Relaxed crystal structures

AgSn4Se5 (I4/m), relaxed in r2SCAN+rVV10:
{"group": "I4/m", "cell": {"a": 9.29, "c": 5.826}, "sites": [["Ag", "2a", 0, 0, 0], ["Sn", "8h", 0.2017, 0.4051, 0], ["Se", "2b", 0, 0, 0.5], ["Se", "8h", 0.0966, 0.7021, 0]]}

AgCu4O5 (I4/m), relaxed in r2SCAN+rVV10:
{"group": "I4/m", "cell": {"a": 6.323, "c": 5.285}, "sites": [["Ag", "2a", 0, 0, 0], ["Cu", "8h", 0.2025, 0.3937, 0], ["O", "2b", 0, 0, 0.5], ["O", "8h", 0.1089, 0.6777, 0]]}

Sr4PdO5 (I4/m), relaxed in r2SCAN+rVV10:
{"group": "I4/m", "cell": {"a": 7.898, "c": 5.029}, "sites": [["Pd", "2a", 0, 0, 0], ["Sr", "8h", 0.2051, 0.3982, 0], ["O", "2b", 0, 0, 0.5], ["O", "8h", 0.0943, 0.7097, 0]]}

Sr4PdO5 (I4/m), no spin, relaxed in r2SCAN+rVV10:
{"group": "I4/m", "cell": {"a": 7.823, "c": 5.113}, "sites": [["Pd", "2a", 0, 0, 0], ["Sr", "8h", 0.207, 0.3994, 0], ["O", "2b", 0, 0, 0.5], ["O", "8h", 0.0926, 0.714, 0]]}

Na4RhH5 (I4/m), relaxed in r2SCAN+rVV10:
{"group": "I4/m", "cell": {"a": 7.4, "c": 4.371}, "sites": [["Rh", "2a", 0, 0, 0], ["Na", "8h", 0.2172, 0.3875, 0], ["H", "2b", 0, 0, 0.5], ["H", "8h", 0.0561, 0.7742, 0]]}

LiH4F5 (I4/m), relaxed in r2SCAN+rVV10:
{"group": "I4/m", "cell": {"a": 5.935, "c": 4.613}, "sites": [["Li", "2a", 0, 0, 0], ["H", "8h", 0.3682, 0.266, 0], ["F", "2b", 0, 0, 0.5], ["F", "8h", 0.2972, 0.1218, 0]]}

SrPd(CN)4 (I4/m), relaxed in r2SCAN+rVV10:
{"group": "I4/m", "cell": {"a": 7.749, "c": 6.609}, "sites": [["Pd", "2a", 0, 0, 0], ["Sr", "2b", 0, 0, 0.5], ["C", "8h", 0.2205, 0.1293, 0], ["N", "8h", 0.3463, 0.2099, 0]]}

CuMg4O5 (I4/m), relaxed in r2SCAN+rVV10:
{"group": "I4/m", "cell": {"a": 6.695, "c": 4.143}, "sites": [["Cu", "2a", 0, 0, 0], ["Mg", "8h", 0.1998, 0.3974, 0], ["O", "2b", 0, 0, 0.5], ["O", "8h", 0.1034, 0.6954, 0]]}

Na4LiF5 (I4/m), relaxed in r2SCAN+rVV10:
{"group": "I4/m", "cell": {"a": 7.052, "c": 4.503}, "sites": [["Li", "2a", 0, 0, 0], ["Na", "8h", 0.2027, 0.4022, 0], ["F", "2b", 0, 0, 0.5], ["F", "8h", 0.0908, 0.7165, 0]]}

Hf4WC4N (I4/m), relaxed in r2SCAN+rVV10:
{"group": "I4/m", "cell": {"a": 7.169, "c": 4.575}, "sites": [["W", "2a", 0, 0, 0], ["Hf", "8h", 0.2011, 0.4022, 0], ["N", "2b", 0, 0, 0.5], ["C", "8h", 0.1, 0.7057, 0]]}
